Relaxed structures: Fm-3m AgBr(110) on F-43m BAs(110)

2 cells of AgBr(110) on 3 of BAs(110), with [001] along [1-1-2]; the film is strained by +2.0% and +2.0% in the plane and −2.8% along its normal. The learned potential PET-MAD placed the film on the substrate, for up to three pairs of terminations. DFT then relaxed up to 6 Å on each side of the interface, with the rest of the substrate held and the rest of the film rigid, and the same atoms of each slab alone.

The interface (22 Ag, 42 As, 42 B and 22 Br atoms), relaxed in r2SCAN+rVV10:
128
Lattice="3.3803 4.7805 0 -6.7606 4.7805 0 0 0 57.6" pbc="T T F"
As -0.003 1.116 6.856
As -3.384 5.897 6.856
As -0.003 5.897 6.856
B -1.693 2.119 7.383
B -5.073 6.899 7.383
B -1.693 6.899 7.383
As -5.071 3.611 8.697
As -1.69 3.611 8.697
As 1.69 3.611 8.697
B -3.381 4.776 8.682
B -0.001 4.776 8.682
B -3.381 9.556 8.682
As 0.003 1.188 10.383
B -1.688 2.383 10.4
As -3.378 5.969 10.383
As 0.003 5.969 10.383
B -5.068 7.164 10.4
B -1.688 7.164 10.4
B 0 0 12.075
As -5.07 3.585 12.075
As -1.69 3.585 12.075
As 1.69 3.585 12.075
B -3.38 4.78 12.075
B 0 4.78 12.075
As 0 1.195 13.765
B -1.69 2.39 13.765
B 1.69 2.39 13.765
As -3.38 5.976 13.765
As 0 5.976 13.765
B -1.69 7.171 13.765
B 0 0 15.456
As -5.07 3.585 15.456
As -1.69 3.585 15.456
As 1.69 3.585 15.456
B -3.38 4.78 15.456
B 0 4.78 15.456
As 0 1.195 17.146
B -1.69 2.39 17.146
B 1.69 2.39 17.146
As -3.38 5.976 17.146
As 0 5.976 17.146
B -1.69 7.171 17.146
B 0 0 18.836
As -5.07 3.585 18.836
As -1.69 3.585 18.836
As 1.69 3.585 18.836
B -3.38 4.78 18.836
B 0 4.78 18.836
As 0 1.195 20.526
B -1.69 2.39 20.526
B 1.69 2.39 20.526
As -3.38 5.976 20.526
As 0 5.976 20.526
B -1.69 7.171 20.526
B 0 0 22.216
As -5.07 3.585 22.216
As -1.69 3.585 22.216
As 1.69 3.585 22.216
B -3.38 4.78 22.216
B 0 4.78 22.216
As 0 1.195 23.906
B -1.69 2.39 23.906
B 1.69 2.39 23.906
As -3.38 5.976 23.906
As 0 5.976 23.906
B -1.69 7.171 23.906
As -1.694 3.592 25.582
As 1.692 3.582 25.603
B -3.384 4.774 25.599
B -0.002 4.779 25.592
As -1.693 8.36 25.599
B -3.378 9.548 25.578
As -0.011 1.246 27.257
B -1.707 2.404 27.257
As -3.374 5.957 27.307
As -0.003 5.995 27.266
B -5.048 7.15 27.289
B -1.706 7.15 27.274
B -3.392 9.338 28.592
B -0.006 4.721 28.846
B -3.384 4.685 28.934
As -1.653 3.526 28.978
As 1.677 3.56 29.023
As -1.719 8.321 29.014
Br -0.004 5.643 30.696
Br -3.564 5.592 30.843
Ag -0.916 2.17 30.997
Ag -2.069 7.9 31.559
Ag 1.637 3.227 31.674
Br -0.02 0.459 32.796
Ag -1.579 5.132 33.001
Br -3.24 2.9 33.229
Br 0.218 3.882 34.699
Br -3.205 6.517 34.813
Ag -4.949 4.205 34.909
Ag -1.602 1.491 34.954
Br 0.166 0.478 36.834
Br -3.214 2.868 36.834
Ag 1.857 2.868 36.834
Ag -1.524 5.258 36.834
Ag -1.524 1.673 38.806
Ag -4.904 4.063 38.806
Br 0.166 4.063 38.806
Br -3.214 6.454 38.806
Br 0.166 0.478 40.778
Br -3.214 2.868 40.778
Ag 1.857 2.868 40.778
Ag -1.524 5.258 40.778
Ag -1.524 1.673 42.751
Ag -4.904 4.063 42.751
Br 0.166 4.063 42.751
Br -3.214 6.454 42.751
Br 0.166 0.478 44.723
Br -3.214 2.868 44.723
Ag 1.857 2.868 44.723
Ag -1.524 5.258 44.723
Ag -1.525 1.67 46.633
Ag -4.906 4.06 46.633
Br 0.169 4.066 46.739
Br -3.212 6.456 46.739
Br 0.173 0.49 48.611
Br -3.207 2.88 48.611
Ag 1.871 2.881 48.895
Ag -1.51 5.272 48.895
Ag -1.528 1.669 50.374
Ag -4.908 4.059 50.374
Br 0.166 4.06 50.761
Br -3.214 6.45 50.761

The strained slab of Fm-3m AgBr(110) alone (22 Ag and 22 Br atoms), relaxed in r2SCAN+rVV10:
44
Lattice="3.3803 4.7805 0 -6.7606 4.7805 0 0 0 33.6" pbc="T T F"
Br 0.422 4.617 6.8
Br -3.601 6.11 6.794
Ag -0.94 2.578 7.639
Ag -2.131 8.074 7.63
Ag 1.818 2.961 8.647
Ag -1.574 5.344 8.637
Br 0.134 0.542 9.041
Br -3.234 2.957 9.035
Br 0.133 4.077 10.865
Br -3.18 6.559 10.863
Ag -1.601 1.665 10.999
Ag -4.867 4.209 11.001
Br 0.162 0.551 12.898
Br -3.218 2.941 12.898
Ag 1.853 2.941 12.898
Ag -1.528 5.331 12.898
Ag -1.528 1.746 14.87
Ag -4.908 4.136 14.87
Br 0.162 4.136 14.87
Br -3.218 6.526 14.87
Br 0.162 0.551 16.842
Br -3.218 2.941 16.842
Ag 1.853 2.941 16.842
Ag -1.528 5.331 16.842
Ag -1.528 1.746 18.814
Ag -4.908 4.136 18.814
Br 0.162 4.136 18.814
Br -3.218 6.526 18.814
Br 0.162 0.551 20.787
Br -3.218 2.941 20.787
Ag 1.853 2.941 20.787
Ag -1.528 5.331 20.787
Ag -1.529 1.743 22.697
Ag -4.91 4.133 22.697
Br 0.165 4.139 22.803
Br -3.216 6.529 22.803
Br 0.169 0.563 24.675
Br -3.211 2.953 24.675
Ag 1.867 2.954 24.959
Ag -1.514 5.344 24.959
Ag -1.532 1.741 26.438
Ag -4.912 4.132 26.438
Br 0.162 4.133 26.825
Br -3.218 6.523 26.825
